Relaxed crystal structures

SrAl2Ge2O8 (P-3), relaxed in r2SCAN:
{"group": "P-3", "cell": {"a": 5.314, "c": 7.766}, "sites": [["Sr", "1a", 0, 0, 0], ["Al", "2d", "1/3", "2/3", 0.2815], ["Ge", "2d", "1/3", "2/3", 0.7194], ["O", "2d", "1/3", "2/3", 0.5006], ["O", "6g", -0.0007, 0.392, 0.1964]]}
